Relaxed structures: amorphous SiO2/HfO2 with an oxide layer of 75% Po and 25% Sr

Each slab has the added oxide between SiO2 below and HfO2 above. Learned potentials melted, quenched and relaxed it. DFT then relaxed only its middle, for up to 12 steps.

A slab (Hf24O110Po6Si24Sr2), relaxed in r2SCAN:
166
Lattice="10.5 0 0 0 10.5 0 0 0 29" pbc="T T F"
O 4.976 3.59 5.113
O 7.311 4.863 5.165
O 5.118 6.359 5.173
O 6.064 8.851 5.225
O 5.819 0.955 5.314
O 8.28 0.032 5.446
O 8.697 2.614 5.419
O 0.345 1.408 5.492
O 3.318 1.573 5.591
Si 5.746 4.946 5.629
O 3.46 8.271 5.828
Si 6.719 10.214 5.85
Si 4.845 2.131 5.865
O 9.864 5.05 5.923
Si 5.002 7.804 5.903
Si 9.296 1.217 5.995
Si 8.514 4.124 5.977
Si 1.825 1.175 6.169
O 1.703 10.051 6.175
O 1.164 7.209 6.38
Si 2.095 8.552 6.655
Si 0.31 5.913 6.954
O 5.679 4.941 7.262
O 5.481 2.404 7.375
O 1.847 2.175 7.457
O 7.958 3.794 7.473
O 5.318 7.782 7.503
O 6.62 9.999 7.487
O 9.252 0.925 7.625
O 1.253 4.799 7.687
Si 6.4 3.652 7.946
O 9.771 6.56 7.98
O 2.117 8.838 8.254
Si 1.799 3.466 8.436
Si 5.643 9.071 8.436
O 8.858 8.914 8.654
O 4.357 10.012 8.754
Si 9.02 0.012 8.968
O 3.28 3.599 9.074
Si 9.432 7.5 9.238
Si 2.879 9.746 9.383
O 0.752 2.91 9.538
O 6.02 3.745 9.512
O 10.317 0.345 9.868
O 2.286 0.686 9.882
O 6.241 8.725 9.88
O 7.791 0.272 10.035
O 8.292 6.67 10.04
Si 4.491 3.599 10.2
O 0.241 7.748 10.167
Si 0.901 1.444 10.327
O 2.751 8.77 10.675
O 8.646 3.216 10.919
O 4.144 4.981 10.981
Si 7.018 9.636 10.999
O 4.716 2.343 11.158
Si 1.463 7.921 11.219
O 1.991 6.43 11.535
Si 7.765 6.915 11.566
Po 10.282 4.005 11.723
O 0.684 2.025 11.824
Po 6.949 2.255 11.79
O 8.033 8.566 11.754
O 6.176 6.816 11.893
Si 3.178 5.497 12.143
O 6.193 10.453 12.088
O 0.975 8.71 12.518
O 8.6 5.971 12.561
O 6.503 3.886 12.775
O 2.325 4.25 12.774
O 4.011 6.262 13.279
Si 5.506 6.915 13.401
O 9.891 3.969 13.641
O 8.204 1.922 13.654
O 9.693 10.191 13.765
Sr 4.212 10.497 13.775
O 5.33 8.39 13.99
Si 0.457 9.148 13.991
Hf 7.816 4.595 14.175
O 6.579 6.193 14.39
Sr 7.799 8.565 14.548
Si 9.081 0.965 14.623
Po 1.914 3.781 14.72
O 10.273 7.896 14.732
O 3.248 2.069 14.799
O 1.695 9.837 14.781
O 10.372 1.609 15.409
O 1.383 5.773 15.361
O 6.567 3.558 15.502
O 3.652 4.498 15.494
O 8.087 0.274 15.733
O 5.371 0.824 15.928
O 8.91 5.095 15.87
Hf 4.741 2.729 16.1
Hf 10.223 6.634 16.349
Po 3.148 6.819 16.388
Po 1.352 0.688 16.594
O 8.398 7.597 16.679
O 1.511 7.723 17.249
Hf 6.895 0.57 17.346
Po 7.68 3.887 17.481
O 0.243 9.898 17.577
O 6.366 5.391 17.713
O 3.435 2.642 17.753
O 4.701 7.453 17.759
O 0.68 2.336 17.907
O 6.013 2.446 17.861
O 0.333 5.343 17.892
O 3.104 5.486 17.885
Hf 6.944 7.327 18.028
O 6.384 9.339 18.102
O 8.413 1.318 18.439
Hf 1.874 3.939 18.466
O 3.027 9.954 18.557
Hf 1.347 9.02 19.142
O 8.339 6.776 19.235
O 8.72 3.909 19.326
Hf 4.644 9.154 19.43
Hf 9.9 2.024 19.516
Hf 4.663 2.531 19.555
Hf 9.843 5.691 19.649
Hf 4.252 6.01 19.598
O 5.385 0.566 19.872
O 3.23 4.07 19.911
O 3.151 7.654 19.853
O 0.601 0.395 20.007
O 0.598 3.848 20.05
O 5.777 4.018 20.045
O 0.506 7.382 19.99
O 5.804 7.394 19.981
O 4.576 2.206 21.671
O 9.827 2.201 21.67
O 4.579 5.699 21.665
O 9.826 5.703 21.665
O 4.576 9.215 21.663
O 9.825 9.214 21.661
O 1.852 2.204 21.869
O 7.102 2.2 21.859
O 1.849 5.701 21.863
O 7.1 5.697 21.866
O 1.849 9.205 21.859
O 7.098 9.2 21.863
Hf 0.736 7.454 22.149
Hf 0.733 0.454 22.154
Hf 5.983 0.451 22.151
Hf 5.983 3.947 22.156
Hf 0.735 3.95 22.157
Hf 5.989 7.449 22.153
Hf 3.321 5.701 23.248
Hf 3.32 9.205 23.247
Hf 8.572 9.202 23.248
Hf 3.32 2.202 23.256
Hf 8.567 2.198 23.252
Hf 8.571 5.697 23.251
O 4.609 0.454 23.625
O 9.858 0.45 23.626
O 4.611 3.952 23.629
O 9.859 3.953 23.625
O 4.613 7.454 23.618
O 9.863 7.455 23.619
O 2.167 0.451 23.68
O 7.416 0.451 23.677
O 7.419 3.946 23.681
O 2.171 3.955 23.683
O 7.424 7.449 23.677
O 2.174 7.453 23.671

A slab (Hf24O110Po6Si24Sr2), relaxed in r2SCAN:
166
Lattice="10.5 0 0 0 10.5 0 0 0 31" pbc="T T F"
O 4.485 0.013 5.492
O 4.401 7.62 5.554
O 4.502 2.638 6.038
O 2.312 8.982 6.132
Si 3.951 9.093 6.091
O 3.802 5.15 6.234
Si 5.057 1.201 6.489
O 6.688 1.162 6.654
Si 4.222 6.594 6.835
O 2.048 3.235 6.866
Si 3.596 3.694 6.882
O 0.42 6.954 7.269
Si 1.615 8.083 7.341
O 8.996 0.065 7.541
O 10.227 4.294 7.492
O 5.656 6.439 7.578
O 4.698 9.013 7.554
O 8.428 6.353 7.767
O 2.917 7.122 7.75
Si 7.608 0.792 7.97
O 4.47 0.941 8.006
Si 0.862 3.185 7.966
Si 9.959 5.845 8.008
O 0.477 1.61 8.149
O 0.916 9.347 8.142
Si 10.395 0.1 8.403
O 4.059 3.789 8.43
Si 6.963 6.134 8.47
Si 5.059 10.08 8.702
O 8.03 2.126 8.841
O 6.933 4.547 8.76
O 6.671 10.283 8.869
O 1.39 3.783 9.393
O 10.408 5.908 9.567
Si 7.194 3.248 9.663
O 6.836 7.013 9.799
O 10.038 0.028 9.987
Si 4.421 3.678 10.001
O 5.738 2.671 10.087
O 4.52 9.962 10.198
Si 0.838 4.893 10.444
O 4.729 5.169 10.514
O 2.774 7.915 10.561
O 8.916 8.225 10.635
O 7.971 3.479 11.043
O 3.419 2.956 11.073
Po 2.498 9.784 11.11
Si 7.655 7.339 11.16
Si 9.71 9.499 11.211
O 2.072 5.484 11.257
O 10.353 4.306 11.567
O 8.223 5.963 11.814
Po 3.685 6.483 11.836
O 0.625 9.094 11.9
Si 8.813 4.482 11.992
Sr 6.186 0.273 12.063
O 6.665 8.146 12.145
O 8.822 10.134 12.409
Si 3.462 3.04 12.711
O 3.541 9.57 12.781
O 4.485 1.921 13.245
O 1.924 2.806 13.201
O 4.036 4.501 13.241
O 8.758 3.968 13.521
O 2.482 6.842 13.589
O 7.221 1.832 13.886
O 10.052 1.692 13.977
O 1.89 0.375 14.136
O 8.81 7.636 14.15
Si 1.185 1.851 14.296
Si 8.617 2.522 14.29
O 6.174 6.154 14.331
Po 9.836 9.41 14.267
O 5.192 10.252 14.341
Si 3.475 10.189 14.442
Po 6.789 8.061 14.46
Hf 4.866 4.853 15.103
Si 2.728 7.251 15.111
O 8.208 10.123 15.137
Hf 5.5 1.712 15.15
O 3.228 8.776 15.272
O 3.96 3.148 15.693
O 1.264 2.487 15.765
O 3.633 0.711 15.872
O 8.691 2.944 15.858
O 6.342 3.596 15.877
O 3.71 6.226 15.901
O 1.3 7.177 15.911
Sr 10.39 4.801 16.292
O 10.059 9.012 16.457
O 6.461 0.692 16.613
O 6.964 8.135 16.61
O 7.924 5.357 16.851
Si 7.65 3.731 16.978
Hf 2.764 2.317 17.216
Si 0.561 7.946 17.166
Hf 8.126 9.934 17.272
Po 4.883 9.999 17.567
O 9.276 0.842 17.872
O 10.337 6.697 17.909
O 9.024 3.479 18.146
O 1.133 3.575 18.085
Hf 7.527 6.841 18.189
O 4.418 1.42 18.281
O 6.691 3.548 18.393
O 3.601 3.791 18.381
O 1.353 8.616 18.419
O 1.707 1 18.51
O 8.64 8.467 18.701
Hf 10.439 1.991 18.836
O 6.545 9.91 18.78
O 5.829 6.814 19.104
Po 2.097 5.079 19.397
O 4.075 9.429 19.387
Hf 5.043 3.034 19.608
O 8.352 5.845 19.794
Hf 10.266 7.901 19.846
Hf 8.111 3.948 19.936
Hf 2.177 9.998 20.067
O 10.319 9.937 20.4
O 6.269 1.563 20.525
O 0.489 6.031 20.519
O 9.627 2.672 20.598
O 3.943 5.14 20.592
Hf 5.792 10.08 20.726
O 1.722 3.718 20.836
O 6.36 4.088 20.921
Hf 5.526 6.531 21.09
O 1.558 8.429 21.125
O 1.643 0.973 21.37
O 4.155 2.607 21.391
O 6.636 8.417 21.473
O 3.976 10.327 21.577
O 9.441 7.745 21.722
Hf 0.505 2.507 22.191
O 4.202 7.367 22.247
Hf 3.218 4.225 22.395
Hf 5.903 2.417 22.508
Hf 0.047 9.506 22.487
Hf 0.166 6.12 22.585
O 6.688 0.451 22.701
O 6.697 6.116 22.663
O 2.143 5.822 22.846
Hf 3.047 0.731 23.081
O 10.237 4.155 23.128
O 10.195 0.987 23.224
Hf 7.909 7.774 23.163
O 2.295 2.659 23.254
O 7.717 2.862 23.419
O 4.929 4.283 23.355
O 1.761 9.786 23.385
O 0.675 7.697 23.633
Hf 2.766 7.855 23.637
O 8.851 9.453 23.78
O 4.763 1.473 23.905
O 8.973 6.196 23.869
Hf 8.485 1.112 24.339
O 3.883 9.587 24.337
Hf 5.803 10.038 24.319
Hf 5.57 5.996 24.378
O 6.368 8.066 24.489
Hf 8.609 4.239 24.554
O 3.816 6.727 24.881
O 6.955 4.997 25.353
O 7.043 0.419 25.509
O 9.207 2.583 25.458

A slab (Hf24O110Po6Si24Sr2), relaxed in r2SCAN:
166
Lattice="10.5 0 0 0 10.5 0 0 0 29" pbc="T T F"
O 0.985 2.749 5.001
O 1.237 5.369 5.128
O 4.037 5.784 5.199
O 2.121 0.061 5.375
O 10.129 0.573 5.376
O 2.299 7.861 5.353
O 9.185 4.072 5.584
Si 1.067 1.28 5.71
Si 0.334 4.105 5.698
O 6.572 4.59 5.687
Si 2.515 6.272 5.676
O 6.233 7.219 5.747
O 8.583 8.67 5.68
O 7.373 2.01 5.763
Si 5.492 5.781 6.013
Si 7.741 3.559 6.215
Si 1.964 9.177 6.25
O 6.373 9.893 6.22
Si 9.562 9.841 6.288
Si 7.108 8.425 6.379
Si 7.122 0.737 6.778
O 0.416 9.106 6.8
O 8.574 0.166 7.305
O 1.441 1.63 7.279
O 0.587 4.054 7.299
O 2.531 6.176 7.293
O 5.068 5.57 7.573
O 2.905 9.26 7.576
O 3.155 3.699 7.844
O 7.752 3.458 7.87
O 7.347 8.009 7.939
O 6.284 1.317 8.035
Si 1.657 3.068 8.015
Si 3.575 5.255 8.128
Si 7.101 2.427 8.939
Si 2.917 9.542 9.255
Si 7.931 7.823 9.433
O 1.256 2.829 9.514
O 3.259 5.643 9.631
O 9.187 6.784 9.651
O 4.469 9.439 9.681
O 10.44 0.411 9.785
O 2.448 0.54 9.788
O 8.112 1.561 9.851
O 6.223 3.3 9.946
O 8.316 9.354 9.864
Si 1.14 1.386 10.247
O 2.023 8.539 10.235
Si 8.942 0.257 10.33
O 6.792 7.305 10.444
O 10.203 4.599 11.108
Si 9.614 6.126 11.111
Si 3.306 5.316 11.198
Po 5.486 10.227 11.313
Si 5.725 3.472 11.474
O 4.782 4.783 11.465
O 0.742 2.039 11.686
O 2.251 4.223 11.68
O 0.316 7.096 11.688
Si 1.762 7.823 11.684
O 8.932 0.267 11.94
O 4.962 2.117 11.882
O 2.961 6.718 11.941
Si 0.752 3.669 11.982
O 8.328 6.174 12.083
Si 6.935 7.272 12.114
O 5.558 8.384 12.185
O 6.845 3.83 12.607
O 3.96 10.423 12.564
O 7.976 8.434 12.742
O 1.88 8.681 13.095
O 6.105 6.339 13.239
Si 8.222 9.994 13.174
O 6.741 0.133 13.424
O 0.443 3.871 13.557
O 2.504 2.153 13.706
Si 6.18 4.795 13.8
Po 4.442 1.685 14.039
Po 3.873 8.453 13.995
O 4.812 4.042 14.219
O 9.114 9.943 14.507
Po 9.156 7.17 14.843
O 7.313 4.955 14.99
Po 1.964 3.556 15.138
O 3.766 10.169 15.086
Po 8.818 3.56 15.312
Sr 1.102 10.251 15.361
O 9.889 5.417 15.617
O 3.552 7.443 15.748
O 0.445 2.354 15.85
Sr 6.886 10.251 15.876
O 7.281 2.207 15.958
O 3.51 2.333 15.982
O 7.596 7.816 15.984
O 10.487 8.066 16.028
O 8.973 3.609 17.418
O 1.994 8.743 17.644
O 5.45 8.718 17.582
O 1.852 0.927 17.746
O 5.521 0.917 17.717
O 9.021 0.967 17.716
O 1.968 3.486 17.707
O 1.983 6.173 17.718
O 5.417 6.157 17.718
O 5.429 3.421 17.816
Hf 3.708 7.522 17.789
O 8.967 6.539 17.917
Hf 0.402 7.416 17.92
Hf 7.028 7.36 17.902
Hf 0.246 2.282 18.015
Hf 3.728 2.282 18.024
Hf 7.143 2.336 17.99
O 7.425 9.044 19.007
O 0.031 9.015 19.144
Hf 8.977 4.985 19.234
Hf 1.976 10.08 19.213
Hf 5.447 10.073 19.198
Hf 1.985 4.874 19.273
Hf 5.413 4.861 19.276
Hf 8.979 10.293 19.326
O 0.128 3.757 19.413
O 7.317 3.808 19.41
O 3.732 8.964 19.392
O 3.672 3.703 19.544
O 0.221 1.044 19.735
O 3.715 0.959 19.655
O 7.211 1.035 19.707
O 3.7 6.25 19.669
O 0.279 6.265 19.718
O 7.141 6.289 19.711
O 1.952 5.113 21.375
O 5.462 5.118 21.371
O 8.959 5.118 21.378
O 1.954 10.361 21.373
O 5.463 10.365 21.371
O 8.964 10.364 21.367
O 1.957 2.386 21.573
O 5.46 2.389 21.563
O 8.958 2.392 21.565
O 1.967 7.638 21.57
O 5.466 7.641 21.562
O 8.97 7.639 21.57
Hf 0.206 1.271 21.856
Hf 3.71 1.274 21.859
Hf 7.211 1.274 21.852
Hf 0.216 6.522 21.863
Hf 3.716 6.525 21.857
Hf 7.216 6.525 21.858
Hf 1.958 3.857 22.959
Hf 5.461 3.859 22.953
Hf 8.958 3.858 22.958
Hf 1.967 9.107 22.959
Hf 5.469 9.107 22.953
Hf 8.969 9.11 22.954
O 0.21 5.146 23.335
O 3.708 5.149 23.325
O 7.207 5.15 23.33
O 0.21 10.396 23.328
O 3.713 10.398 23.327
O 7.22 10.398 23.322
O 0.204 2.705 23.385
O 3.712 2.709 23.384
O 7.208 2.708 23.381
O 0.221 7.954 23.391
O 3.722 7.957 23.385
O 7.216 7.958 23.383

A slab (Hf24O110Po6Si24Sr2), relaxed in r2SCAN:
166
Lattice="10.5 0 0 0 10.5 0 0 0 30" pbc="T T F"
O 5.09 1.649 5.508
O 2.459 2.173 5.523
O 3.092 10.142 5.49
O 7.808 2.2 5.773
O 2.63 7.328 5.797
Si 3.602 1.123 5.993
O 6.095 4.151 6.034
O 10.441 2.784 6.088
Si 6.279 2.517 6.224
O 2.141 4.635 6.181
O 0.182 6.115 6.243
O 9.418 0.23 6.251
Si 3.26 8.761 6.34
Si 1.507 3.139 6.42
Si 9.194 1.832 6.549
Si 1.749 6.162 6.573
O 4.846 8.746 6.564
O 8.343 5.433 6.68
O 9.32 8.074 6.807
Si 6.777 5.261 7.025
O 6.265 6.781 6.98
O 7.219 9.412 7.103
Si 9.443 6.507 7.179
Si 8.832 9.543 7.204
Si 6.088 8.315 7.47
O 3.617 1.126 7.624
O 6.202 2.205 7.823
O 2.619 8.9 7.818
O 1.699 2.822 8.015
O 8.988 1.961 8.174
O 1.749 6.509 8.181
O 6.53 4.688 8.524
Si 3.077 2.262 8.651
O 9.324 9.931 8.702
O 4.138 3.494 8.751
O 9.465 6.393 8.81
Si 5.746 3.326 8.901
Si 2.61 7.685 8.893
O 5.972 8.357 9.103
O 3.969 6.852 9.206
Si 9.352 0.9 9.38
O 1.337 7.957 9.947
O 0.27 0.969 10.142
O 2.813 1.573 10.077
Si 10.434 7.052 10.098
Si 5.034 7.626 10.163
O 6.096 3.005 10.426
O 8.225 1.093 10.508
O 1.034 3.301 10.842
O 4.01 8.726 10.848
Si 1.442 1.716 10.966
O 9.391 7.916 11.004
O 0.423 5.81 11.079
O 5.735 6.565 11.082
Po 2.292 4.835 11.459
Si 5.828 2.962 12.034
Si 8.087 0.905 12.116
O 4.239 2.897 12.326
Sr 9.366 4.11 12.421
Si 3.704 8.935 12.445
O 8.059 9.782 12.45
O 1.695 1.317 12.493
O 6.603 1.548 12.475
Si 8.8 8.296 12.481
O 6.517 4.283 12.721
O 2.183 8.508 12.794
O 9.182 1.682 12.967
O 7.751 7.176 12.977
O 3.966 10.432 12.989
O 3.763 5.68 13.093
Hf 5.832 6.271 13.05
O 1.541 4.276 13.188
O 4.902 8.116 13.156
O 10.093 8.54 13.499
Hf 3.259 1.768 13.798
Si 1.139 8.269 14.02
Po 5.791 10.087 14.409
O 1.309 6.78 14.561
O 9.064 4.485 14.734
Hf 2.575 5.256 14.745
O 4.975 1.34 14.813
Sr 10.27 0.719 15.04
O 3.59 3.464 15.062
O 5.757 6.422 15.18
O 1.346 9.193 15.333
O 2.26 1.09 15.416
O 4.444 9.009 15.644
O 1.108 4.358 15.734
Si 10.071 4.148 15.942
O 8.196 7.262 15.897
O 6.837 10.455 16.136
Po 7.424 5.449 16.235
O 9.808 2.645 16.6
O 3.661 5.534 16.686
Hf 2.823 10.143 16.666
Hf 4.79 7.355 16.902
Po 9.899 7.897 16.905
O 9.457 9.752 16.882
Po 4.169 3.501 17.063
O 9.437 5.053 17.198
O 4.529 0.51 17.511
Si 6.035 10.375 17.544
O 3.068 8.163 17.665
O 6.294 6.212 17.832
O 2.421 3.237 17.898
O 5.949 8.78 17.977
O 1.667 0.091 18.197
Hf 9.383 3.185 18.488
O 7.462 3.726 18.5
O 6.997 0.606 18.61
O 8.589 7.545 18.658
O 0.795 7.458 18.89
O 4.483 3.893 19.425
O 0.306 4.127 19.391
O 9.78 1.416 19.47
O 4.642 7.139 19.533
Hf 6.557 7.466 19.61
Hf 2.738 7.602 19.63
Hf 2.224 3.886 19.811
Hf 1.046 0.373 19.995
Hf 8.13 0.402 20.141
Hf 6.333 3.925 20.115
Po 9.871 7.455 20.293
O 9.898 9.5 20.295
O 2.31 5.8 20.542
O 2.047 2.064 20.6
O 7.178 5.731 20.575
O 7.325 9.076 20.624
O 2.204 9.241 20.62
O 7.367 2.23 20.701
O 0.747 0.461 22.28
O 5.997 0.456 22.292
O 0.743 3.956 22.281
O 5.992 3.951 22.294
O 5.994 7.447 22.294
O 0.745 7.458 22.282
O 3.276 0.455 22.476
O 8.525 0.454 22.486
O 3.272 3.96 22.479
O 8.519 3.951 22.494
O 3.274 7.458 22.478
O 8.523 7.453 22.489
Hf 2.159 2.207 22.76
Hf 7.408 2.201 22.781
Hf 2.158 5.708 22.762
Hf 7.408 5.702 22.78
Hf 2.159 9.208 22.762
Hf 7.411 9.203 22.776
Hf 4.743 0.454 23.873
Hf 10 0.454 23.871
Hf 4.741 3.955 23.875
Hf 10 3.952 23.873
Hf 4.741 7.454 23.875
Hf 9.998 7.454 23.872
O 0.795 2.207 24.238
O 0.794 5.705 24.239
O 0.793 9.209 24.237
O 6.037 9.204 24.244
O 3.596 2.206 24.289
O 6.038 2.201 24.253
O 8.853 2.201 24.306
O 3.596 5.708 24.294
O 6.039 5.699 24.253
O 8.854 5.705 24.302
O 3.595 9.206 24.297
O 8.852 9.205 24.302

A slab (Hf24O110Po6Si24Sr2), relaxed in r2SCAN:
166
Lattice="10.5 0 0 0 10.5 0 0 0 30" pbc="T T F"
O 4.387 8.602 5.435
O 2.157 7.042 5.575
O 7.006 9.18 5.601
O 1.742 9.541 5.653
O 4.971 0.527 5.846
O 9.665 8.575 5.863
Si 2.89 8.423 6.011
Si 5.517 9.542 6.152
O 5.868 2.868 6.29
O 2.182 4.626 6.315
O 10.315 5.756 6.255
O 10.125 0.453 6.383
O 7.888 6.806 6.359
Si 8.16 8.385 6.434
O 8.047 4.34 6.46
Si 0.329 9.527 6.473
O 3.144 2.26 6.598
Si 1.388 6 6.553
Si 4.702 1.822 6.757
O 0.4 2.81 6.774
Si 8.85 5.644 6.924
Si 1.938 3.24 7.078
Si 7.188 3.207 7.182
O 8.286 2.009 7.337
Si 9.874 1.693 7.355
O 3.113 8.473 7.628
O 5.635 9.435 7.765
O 8.072 8.752 8.028
O 0.643 9.047 8.011
O 1.496 6.551 8.084
O 4.987 1.571 8.349
O 8.966 5.626 8.547
Si 1.843 8.073 8.552
O 1.97 3.516 8.663
O 6.578 3.609 8.651
O 10.328 1.296 8.839
Si 6.776 9.222 8.892
Si 5.435 2.742 9.384
O 7.185 0.098 9.662
O 4.139 3.535 9.847
Si 2.612 3.027 10.04
O 2.218 1.423 10.104
Si 9.152 5.5 10.139
O 1.978 8.027 10.127
O 6.43 8.184 10.082
Si 0.613 1.023 10.248
O 9.011 3.915 10.491
O 0.116 6.077 10.629
O 5.926 2.112 10.768
O 7.885 6.183 10.847
O 0.252 10.085 10.819
Si 6.889 0.853 11.046
Si 1.309 7.033 11.235
O 0.148 2.118 11.382
O 2.212 3.713 11.442
Si 6.843 7.301 11.415
Si 9.237 2.824 11.638
O 8.218 1.556 11.665
O 2.643 6.333 11.86
O 5.406 6.623 11.887
O 6.193 10.455 12.173
O 0.64 7.892 12.422
O 7.608 7.994 12.645
Po 9.805 9.364 12.606
Si 4.036 6.308 12.668
O 9.118 3.557 13.092
Po 2.939 3.186 13.302
O 4.163 4.782 13.302
O 0.555 0.179 13.631
O 1.263 4.159 13.969
O 3.907 7.284 13.965
Po 6.22 0.616 14.171
O 8.043 0.038 14.402
O 9.998 8.548 14.646
O 5.466 9.301 14.603
Po 10.127 3.354 14.821
O 2.811 9.549 14.852
Si 4.068 8.536 14.993
Sr 7.688 7.95 15.136
O 3.478 3.113 15.508
O 9.589 5.136 15.483
Po 0.885 9.853 15.484
O 1.291 1.619 15.585
O 6.134 0.984 16.352
Si 2.239 2.626 16.42
O 4.32 7.931 16.471
O 1.222 3.881 16.837
Po 3.504 5.927 16.83
O 5.261 5.262 17.013
O 1.253 7.439 17.023
O 8.722 7.079 17.142
Hf 10.339 6.058 17.155
O 8.095 9.702 17.269
Si 6.978 0.312 17.541
O 2.705 2.06 17.875
Sr 5.146 3.059 18.039
O 7.345 1.611 18.512
O 3.363 7.027 18.703
O 6.041 10.067 18.67
O 3.008 4.514 18.754
O 10.156 4.632 18.793
O 10.437 9.653 18.815
O 10.186 2.018 18.885
O 6.677 7.437 18.903
Hf 8.575 8.281 18.851
O 7.04 4.392 18.95
O 10.31 7.174 19.014
O 3.196 9.62 18.957
Hf 1.392 3.228 19.066
Hf 1.539 8.33 19.155
Hf 4.927 8.371 19.213
Hf 8.547 3.157 19.386
O 4.925 1.606 20.202
Hf 10.255 0.476 20.32
O 1.649 1.64 20.372
Hf 3.342 5.648 20.444
Hf 6.704 5.799 20.358
Hf 3.288 0.482 20.451
Hf 6.688 0.594 20.455
Hf 10.244 5.84 20.534
O 8.383 9.693 20.528
O 1.621 6.905 20.619
O 8.467 6.891 20.559
O 4.942 6.957 20.66
O 8.423 1.723 20.799
O 1.429 4.337 20.832
O 4.978 4.465 20.881
O 1.441 9.623 20.886
O 5.041 9.6 20.909
O 8.636 4.396 20.959
O 3.246 0.268 22.537
O 6.741 0.272 22.539
O 10.247 0.273 22.536
O 3.239 5.523 22.542
O 6.741 5.519 22.541
O 10.239 5.522 22.54
O 3.242 2.995 22.728
O 6.738 2.994 22.732
O 10.24 2.997 22.734
O 3.24 8.243 22.738
O 6.744 8.242 22.729
O 10.236 8.246 22.735
Hf 1.491 4.112 23.02
Hf 4.989 4.114 23.023
Hf 8.488 4.112 23.023
Hf 1.489 9.359 23.02
Hf 4.993 9.36 23.021
Hf 8.49 9.362 23.02
Hf 3.243 1.524 24.119
Hf 6.739 1.526 24.123
Hf 10.242 1.524 24.121
Hf 3.237 6.774 24.128
Hf 6.74 6.776 24.125
Hf 10.235 6.774 24.126
O 1.494 0.228 24.491
O 4.994 0.231 24.494
O 8.494 0.235 24.488
O 1.494 2.67 24.544
O 8.488 2.675 24.55
O 1.488 5.478 24.496
O 4.987 5.482 24.497
O 8.488 5.482 24.496
O 1.484 7.92 24.55
O 4.993 7.923 24.548
O 4.988 2.675 24.55
O 8.486 7.926 24.555
